Relaxed structures: amorphous Si42Al23Zr23B12 oxynitride with 44% N

A learned potential made each cell by melting and quenching, and DFT then relaxed it at 0 K.

A cell of the glass, with its volume free (Al9B5N26O34Si17Zr9), relaxed in r2SCAN+rVV10:
100
Lattice="10.5305 0 0 0 10.5305 0 0 0 10.5305" pbc="T T T"
N 2.698 1.898 0.034
Zr 0.936 8.597 0.117
O 7.701 5.52 0.242
Si 3.889 8.197 0.359
N 0.753 0.061 0.64
N 9.931 7.073 0.774
Si 7.678 9.531 0.766
Si 4.259 5.311 0.86
O 3.057 9.345 1.118
B 9.985 0.307 1.217
N 4.678 6.954 1.182
N 9.473 1.628 1.303
N 2.568 5.208 1.365
O 6.77 2.193 1.492
N 5.46 4.403 1.637
N 9.168 9.608 1.575
Zr 2.657 0.729 1.739
Si 7.041 5.171 1.699
O 6.502 9.529 1.946
Si 9.759 8.054 2.202
O 0.841 8.444 2.373
N 4.541 0.958 2.472
O 8.118 4.125 2.471
B 5.365 6.994 2.467
Al 8.283 2.113 2.619
N 6.744 6.582 2.618
Si 1.914 4.867 2.832
Si 5.858 0.055 3.047
Zr 5.321 2.847 3.11
O 3.046 3.881 3.529
N 0.444 5.206 3.507
O 4.754 7.435 3.61
N 6.964 1.308 3.731
N 1.891 1.589 3.677
Al 9.43 4.258 3.694
N 9.17 7.63 3.73
O 9.574 2.528 3.859
Al 1.284 8.963 3.998
O 2.935 9.667 4.04
Zr 7.109 7.922 4.186
B 2.549 2.84 4.473
N 5.877 9.705 4.539
O 0.132 10.201 4.573
Si 2.9 0.642 4.696
O 5.918 4.04 4.686
Al 10.481 6.702 4.656
Al 0.353 1.84 4.855
N 1.696 7.391 4.872
N 3.959 2.009 4.961
O 8.493 4.754 5.094
Si 6.901 0.414 5.248
Zr 3.612 7.702 5.32
N 1.558 3.264 5.463
Si 6.94 4.972 5.472
O 6.504 6.56 5.532
O 8.202 9.976 5.559
Si 9.79 10.145 5.988
O 2.186 0.326 6.145
Si 4.78 2.065 6.449
N 10.142 6.22 6.402
N 10.013 1.239 6.46
N 6.35 1.393 6.511
Zr 1.431 4.942 6.55
O 3.55 5.951 6.543
O 10.164 8.749 6.711
O 3.688 8.912 6.922
O 7.095 4.746 7.126
Al 8.932 5.051 7.235
O 4.627 3.48 7.261
Si 2.996 10.274 7.449
B 10.161 2.163 7.501
N 10.173 3.688 7.49
N 4.083 1.046 7.745
Zr 5.051 5.432 7.797
Si 10.313 7.403 7.758
Al 5.911 0.606 8.135
O 6.574 9.567 8.054
O 1.131 6.436 8.292
O 1.957 3.831 8.43
O 5.934 7.017 8.425
O 8.998 6.411 8.629
B 0.52 3.459 8.718
O 2.054 10.089 8.747
N 0.17 1.971 8.892
Si 6.269 8.417 9.123
O 10.372 8.452 9.055
Zr 3.863 2.736 9.239
O 5.754 1.847 9.505
Al 1.393 0.886 9.674
N 4.06 4.916 9.678
O 8.086 2.883 9.77
Zr 1.854 5.436 9.878
O 4.908 8.955 9.882
O 0.191 4.146 10.033
O 2.624 7.434 10.133
Si 8.599 6.806 10.247
O 7.454 0.291 10.334
N 7.53 8.181 10.266
Al 9.695 2.688 10.378
Si 7.076 1.875 10.483

A cell of the glass, with its volume free (Al9B5N26O32Si16Zr9), relaxed in r2SCAN+rVV10:
97
Lattice="10.4443 0 0 0 10.4443 0 0 0 10.4443" pbc="T T T"
O 7.32 3.719 0.029
Si 8.929 4.313 0.04
N 9.741 2.782 0.063
N 9.936 7.528 0.163
O 4.64 9.196 0.383
Al 1.306 7.539 0.584
O 5.639 1.585 0.731
B 2.619 3.349 0.809
O 7.371 7.132 0.833
N 1.892 9.261 0.823
O 4.731 6.524 0.856
Zr 7.738 1.751 0.951
B 0.368 2.408 1.013
N 3.763 4.19 1.22
O 0.473 1.063 1.26
Si 8.904 6.817 1.313
N 9.355 5.192 1.398
N 1.343 3.337 1.482
N 1.842 6.218 1.687
Si 3.494 5.808 1.779
Si 6.084 6.739 1.764
Zr 5.29 10.263 1.871
O 7.285 10.3 1.935
Si 1.485 10.44 1.91
Al 0.622 4.903 2.091
O 2.929 0.742 2.311
O 8.915 2.367 2.455
O 6.542 5.356 2.521
O 9.007 7.453 2.869
N 5.783 8.063 2.88
O 6.519 2.595 3.223
O 0.819 9.919 3.296
N 4.143 6.108 3.362
O 3.795 2.943 3.595
Zr 7.767 9.126 3.582
Si 3.554 1.392 3.683
Zr 5.245 4.29 3.672
B 4.697 7.421 3.681
Si 7.971 2.128 3.766
O 0.032 4.828 3.841
N 4.873 0.411 3.895
N 8.477 0.571 4.261
Zr 9.523 6.682 4.808
O 4.21 8.079 4.783
O 8.399 3.287 4.852
Zr 10.307 10.411 4.934
O 2.481 1.324 5.011
O 0.403 2.36 5.008
Si 9.925 3.757 4.955
N 9.254 8.643 5.24
B 1.782 2.611 5.264
O 6.599 9.381 5.254
Si 5.636 0.265 5.389
O 7.672 6.506 5.529
N 2.308 3.789 5.704
O 1.075 6.826 5.709
O 5.192 4.627 5.797
O 6.396 1.592 5.924
N 9.964 4.773 6.329
Al 1.355 5.164 6.417
Si 4.414 8.265 6.365
Al 6.395 5.74 6.509
N 1.28 9.658 6.531
N 4.477 10.064 6.543
Al 2.754 0.287 6.637
O 5.723 7.385 6.915
Si 1.518 7.958 6.864
Zr 7.652 8.534 6.895
N 3.146 7.61 7.219
Al 6.959 2.541 7.338
Zr 3.817 3.7 7.266
O 7.316 4.434 7.286
O 2.699 1.856 7.487
Si 8.963 4.275 7.653
O 8.984 9.953 7.738
N 8.822 2.583 7.852
O 2.243 5.128 7.926
N 0.437 7.817 8.175
Al 0.251 9.709 8.164
N 6.647 9.942 8.213
Al 5.052 0.395 8.304
N 5.321 2.334 8.265
O 8.242 7.276 8.275
Al 3.347 6.362 8.587
O 4.612 5.058 8.677
B 7.896 10.352 8.682
N 0.654 0.915 8.899
N 9.425 5.16 9.042
Si 9.654 6.936 9.023
N 3.272 10.37 8.971
Si 2.305 1.38 9.07
Si 9.605 1.729 9.134
N 8.376 0.688 9.747
O 2.781 7.523 9.813
N 2.959 2.61 10.032
Zr 5.092 3.397 10.198
Si 3.169 9.135 10.163

A cell of the glass, with its volume free (Al9B5N26O34Si17Zr9), relaxed in r2SCAN+rVV10:
100
Lattice="10.669 0 0 0 10.669 0 0 0 10.669" pbc="T T T"
O 8.141 2.194 0.063
Si 4.168 8.772 0.204
Al 9.107 3.648 0.367
O 8.191 5.141 0.518
O 8.41 9.182 0.453
B 3.943 1.398 0.55
B 2.037 5.222 0.586
Al 6.999 8.178 0.566
Si 0.599 7.476 0.736
O 5.647 9.213 0.698
N 1.27 6.027 1.245
O 9.199 0.48 1.496
O 3.199 8.975 1.492
Si 8.214 1.75 1.711
N 4.027 1.296 1.885
Si 7.712 5.613 2.019
O 7.056 7.121 2.008
N 0.075 8.435 2.033
Al 9.256 9.475 2.008
N 9.248 3.042 2.105
O 1.059 1.9 2.285
O 6.539 4.636 2.495
N 6.784 1.579 2.57
Si 2.588 1.715 2.874
O 9.015 5.65 2.947
Si 5.357 0.759 3.065
Si 10.482 2.592 3.154
O 2.899 3.306 3.216
O 8.161 9.193 3.317
B 0.392 8.176 3.426
Zr 3.232 9.139 3.533
N 5.252 9.822 3.529
O 4.267 7.401 3.797
Zr 6.283 3.255 3.865
Zr 6.558 8.28 3.91
N 2.622 0.481 4.001
Si 10.22 5.455 4.046
N 0.387 6.919 4.124
N 0.248 3.905 4.176
O 5.01 1.7 4.401
N 0.629 9.243 4.388
N 10.02 1.456 4.473
O 4.673 4.281 4.617
Si 3.033 3.92 4.713
Al 4.383 6.065 4.871
O 6.113 6.353 5.145
Si 0.099 10.659 5.14
O 7.775 3.344 5.167
N 2.749 5.417 5.517
O 9.388 5.725 5.482
Al 0.519 2.665 5.646
O 2.371 2.77 5.665
Al 8.6 1.852 5.81
Zr 10.132 7.815 5.81
N 7.674 8.165 5.919
O 3.348 9.293 5.921
Zr 3.196 0.684 6.013
O 9.568 9.93 6.024
Al 8.515 4.48 6.323
N 0.937 0.852 6.415
N 7.342 0.833 6.613
Si 6.669 6.95 6.585
Al 7.968 9.781 6.791
N 9.669 3.043 6.885
Si 2.382 5.138 7.157
O 1.059 8.442 7.231
O 0.796 4.751 7.424
N 7.291 5.389 7.422
N 5.368 7.617 7.492
N 4.614 0.856 7.636
Si 6.218 1.418 7.789
O 9.622 7.073 7.774
Zr 3.299 8.412 7.769
O 6.32 3.116 7.88
O 3.24 3.927 7.877
Si 0.986 0.855 8.141
B 6.202 4.484 8.086
O 2.455 0.099 8.211
Si 10.657 3.547 8.192
N 2.762 6.432 8.16
O 8.54 9.452 8.443
B 3.809 0.433 8.849
N 1.08 2.414 8.793
Zr 10.584 8.58 8.83
N 5.307 5.224 8.931
O 10.546 0.072 9.06
Si 5.647 6.941 9.05
O 6.741 0.745 9.204
Zr 8.636 6.102 9.235
Al 2.758 3.034 9.299
Si 3.68 5.673 9.413
O 4.006 9.696 9.448
O 9.763 4.157 9.45
N 7.12 7.265 9.711
Zr 8.457 0.165 9.892
N 3.678 1.534 9.93
N 4.277 7.217 10.107
O 1.363 8.377 10.227
N 2.868 4.524 10.438
O 9.971 7.133 10.364

A cell of the glass, with its volume free (Al9B4N27O33Si17Zr10), relaxed in r2SCAN+rVV10:
100
Lattice="10.6802 0 0 0 10.6802 0 0 0 10.6802" pbc="T T T"
Zr 4.938 0.083 0.176
Zr 0.244 0.385 0.437
N 9.336 4.449 0.388
N 8.779 10.674 0.364
N 4.17 4.106 0.508
Si 9.361 6.131 0.531
N 0.87 8.885 0.542
N 6.131 1.867 0.571
N 7.79 6.786 0.798
Zr 8.152 1.96 0.93
Al 2.523 7.88 0.877
O 3.96 8.89 0.936
N 5.133 6.525 1.011
N 6.458 9.204 1.119
Al 0.129 3.601 1.165
O 1.545 4.677 1.169
O 3.55 0.894 1.387
Si 5.206 8.116 1.706
Si 7.884 9.968 1.712
N 10.181 2.057 1.921
Si 4.622 5.069 1.863
O 9.987 6.632 1.96
Al 0.293 8.234 2.303
N 9.046 8.935 2.376
O 0.793 10.628 2.44
N 1.887 7.23 2.455
Al 8.352 7.261 2.521
O 6.059 4.619 2.568
Si 1.809 5.526 2.706
N 7.662 0.434 2.917
O 7.458 2.752 2.969
Si 0.513 1.417 3.125
N 3.501 5.257 3.108
Zr 3.591 1.314 3.275
B 6.8 1.519 3.284
O 4.935 7.917 3.265
B 6.821 3.91 3.432
N 0.561 4.785 3.59
O 5.566 1.575 3.8
N 1.831 2.229 3.767
N 7.632 7.05 4.117
O 0.251 8.758 4.087
Zr 9.334 10.125 4.074
O 3.29 10.213 4.06
Al 3.984 6.733 4.167
O 10.277 1.176 4.497
N 7.079 4.308 4.762
Zr 0.495 3.488 5.02
Zr 2.009 9.14 4.982
Si 6.842 5.936 5.112
O 2.891 7.487 5.321
O 5.255 6.263 5.42
B 7.995 7.698 5.371
N 8.59 8.963 5.59
O 9.065 3.258 5.848
B 7.708 3.521 5.834
O 1.909 4.184 6.169
N 7.584 6.752 6.481
O 4.213 3.236 6.686
O 0.047 10.055 6.755
O 2.524 10.176 6.864
N 7.045 3.056 7.003
Si 9.116 9.763 6.981
O 5.776 9.234 7.06
N 8.195 0.463 7.21
O 5.411 0.914 7.223
Si 5.494 2.581 7.431
Si 2.984 4.115 7.353
O 0.712 6.506 7.384
Zr 5.428 7.097 7.432
Al 8.78 2.289 7.536
O 10.553 2.526 7.747
O 3.622 5.63 7.723
Zr 9.488 6.585 7.749
Al 4.101 9.845 7.688
Si 6.642 10.578 7.654
O 3.734 8.1 7.902
Si 1.236 10.165 7.924
Al 2.36 6.932 8.09
O 8.934 8.688 8.19
O 8.852 4.856 8.389
O 1.2 8.643 8.565
N 2.235 3.603 8.817
Si 1.01 2.368 8.898
O 5.117 2.757 8.988
N 1.124 0.63 9.092
N 6.474 7.156 9.214
O 6.655 10.177 9.24
O 3.942 10.546 9.243
O 8.416 2.498 9.466
Si 8.319 4.108 9.711
N 9.852 7.077 9.859
Si 0.729 7.795 9.937
N 2.117 6.695 10.006
Zr 7.812 8.568 9.974
N 6.72 4.506 10.228
Al 2.582 4.72 10.339
O 0.548 2.515 10.468
Si 5.49 3.266 10.481
Si 6.42 6.158 10.623

A cell of the glass, with its volume free (Al10B5N27O34Si17Zr9), relaxed in r2SCAN+rVV10:
102
Lattice="10.6326 0 0 0 10.6326 0 0 0 10.6326" pbc="T T T"
Si 1.654 1.968 0.008
O 6.881 7.298 0.049
N 0.309 0.966 0.197
O 4.794 5.725 0.193
O 2.617 9.667 0.182
O 10.399 9.084 0.31
Zr 8.215 3.403 0.397
O 6.846 1.42 0.595
O 0.544 4.727 0.679
Zr 10.03 6.989 0.823
Si 5.557 7.013 0.908
O 4.528 8.221 0.935
O 8.692 5.304 1.063
N 4.384 0.415 1.432
N 1.312 7.262 1.394
Si 0.032 10.401 1.381
N 2.227 2.681 1.467
O 9.101 0.024 1.799
Si 5.895 1.118 1.952
Si 1.15 3.887 2.009
Zr 3.114 9.164 2.172
O 7.482 3.537 2.3
B 2.106 6.489 2.299
O 8.679 7.688 2.277
O 10.365 3.099 2.383
O 5.988 6.544 2.448
Al 3.521 1.77 2.457
N 1.16 10.221 2.606
O 5.173 2.414 2.719
N 1.963 5.131 2.844
O 3.199 7.179 2.844
Zr 7.933 5.467 3.065
Si 8.498 0.145 3.302
N 6.773 0.414 3.263
B 9.617 2.848 3.553
B 9.06 8.082 3.553
O 4.63 8.937 3.636
O 3.196 0.541 3.786
Al 4.882 7.191 3.77
N 8.975 1.639 3.964
Si 1.547 0.366 4.078
O 9.434 6.86 4.196
N 9.038 9.365 4.166
O 1.237 1.988 4.315
N 9.183 4.033 4.279
Zr 7.124 2.695 4.385
O 6.59 4.709 4.47
Si 2.493 5.433 4.515
O 4.131 5.798 4.665
Zr 5.545 10.142 4.924
N 1.505 6.577 5.102
O 2.495 3.994 5.257
N 6.166 7.392 5.316
O 5.468 1.702 5.386
Si 10.568 6.61 5.459
N 1.069 10.21 5.488
Si 1.602 2.748 5.729
Al 5.631 5.63 5.655
Al 10 9.569 5.762
Si 9.386 3.991 6.004
O 10.285 7.955 6.41
N 6.984 9.778 6.382
N 7.969 3.152 6.525
N 9.761 5.533 6.511
Si 4.361 1.51 6.581
N 0.153 3.065 6.574
N 4.191 10.449 6.612
Si 6.894 8.03 6.717
N 2.698 1.961 6.791
B 7.794 0.02 7.125
O 9.157 10.55 7.087
O 5.446 5.13 7.235
Zr 2.023 10.333 7.271
Al 9.683 6.818 7.785
O 4.872 2.4 7.869
N 8.078 7.543 7.852
O 5.766 8.089 8.009
O 7.277 1.052 8.06
Si 7.924 2.677 8.13
Al 4.57 9.325 8.055
O 0.678 1.033 8.182
Si 0.159 2.575 8.202
N 2.93 8.629 8.234
Al 5.562 3.976 8.432
O 0.491 9.234 8.494
Al 3.132 2.711 8.553
N 9.336 2.458 9.074
N 1.35 3.386 9.236
Al 7.127 8.184 9.24
N 0.069 6.398 9.34
Zr 9.894 10.548 9.281
N 7.044 3.546 9.35
O 4.02 4.105 9.355
N 5.125 10.284 9.486
Al 6.686 0.417 9.73
N 2.958 1.359 9.746
Zr 1.765 8.119 9.687
O 7.919 9.781 9.657
Si 1.059 5.058 9.788
O 2.551 5.844 9.884
B 3.803 5.261 10.062
Si 3.861 0.115 10.45

A cell of the glass, with its volume free (Al9B5N26O34Si17Zr9), relaxed in r2SCAN+rVV10:
100
Lattice="10.5718 0 0 0 10.5718 0 0 0 10.5718" pbc="T T T"
N 9.104 3.186 0.105
O 3.991 8.22 0.23
Si 4.656 1.303 0.49
Zr 8.531 5.023 0.638
Zr 5.093 4.512 0.701
O 0.114 5.556 0.714
O 2.99 5.73 0.656
O 1.528 7.868 0.729
Si 10.095 1.986 0.761
O 3.156 0.888 0.956
Si 3.017 7.33 1.136
Al 7.378 1.961 1.155
Al 1.717 4.448 1.18
O 9.726 9.058 1.437
N 8.921 0.979 1.548
O 5.79 1.199 1.601
O 3.288 3.386 1.682
N 0.793 2.677 1.769
Si 2.424 2.007 1.897
N 7.007 3.646 1.854
O 8.168 6.3 2.216
O 5.259 5.721 2.294
Si 9.224 10.158 2.515
O 3.04 7.38 2.761
N 1.458 5.058 2.974
O 2.57 1.252 3.302
B 8.953 5.97 3.257
Al 0.349 3.703 3.364
Si 7.538 3.68 3.437
O 9.184 4.483 3.355
N 7.894 9.77 3.443
O 10.541 10.496 3.54
Si 2.391 6.202 3.701
Si 5.39 5.763 3.902
O 8.076 2.315 4.13
Al 7.704 8.119 4.138
N 9.26 6.923 4.22
O 3.792 5.508 4.433
Al 7.464 0.667 4.457
N 6.48 4.502 4.526
N 6.103 7.193 4.551
B 0.423 10.062 4.724
Si 2.072 1.63 4.778
N 5.657 0.768 4.931
N 0.875 2.818 4.889
B 4.652 1.608 5.08
N 1.576 6.732 5.144
Si 10.496 7.223 5.316
O 10.384 8.95 5.392
N 1.499 0.132 5.454
N 3.545 2.317 5.477
O 3.551 8.772 5.599
B 6.597 7.22 5.927
N 8.523 0.506 5.999
Zr 2.314 4.307 6.035
N 7.372 8.461 6.105
Si 6.838 4.563 6.232
Zr 5.449 9.587 6.328
Zr 9.767 2.42 6.396
Al 2.81 7.355 6.438
Si 2.56 9.858 6.487
N 8.5 4.253 6.595
Al 8.917 9.342 6.583
N 6.33 6.123 6.849
O 0.457 4.573 6.887
N 9.958 6.97 6.913
N 3.811 0.132 7.218
B 7.811 0.944 7.2
N 3.471 5.844 7.152
N 5.807 3.76 7.427
Si 9.65 5.356 7.353
N 6.491 0.456 7.646
N 1.999 8.662 7.622
Si 5.041 5.373 7.74
O 0.538 2.134 7.817
N 2.832 3.496 7.839
Zr 4.327 2.022 7.928
N 8.546 1.856 7.975
O 4.964 8.452 8.04
Al 0.303 8.015 8.128
O 9.846 9.517 8.064
Si 1.724 2.55 8.817
Zr 7.819 3.489 8.806
Al 2.689 5.138 8.927
O 9.148 5.184 8.9
O 2.691 1.287 9.096
O 1.419 6.425 9.08
Zr 3.629 9.285 9.093
Si 6.642 0.313 9.318
O 4.499 5.323 9.327
O 5.037 0.172 9.845
O 10.089 7.811 9.764
O 7.572 9.742 9.908
O 7.019 1.759 9.971
O 1.692 3.802 9.953
O 4.696 2.691 10.159
O 6.811 4.883 10.153
Zr 9.539 9.874 10.185
O 0.205 0.934 10.274
Si 0.608 6.84 10.461
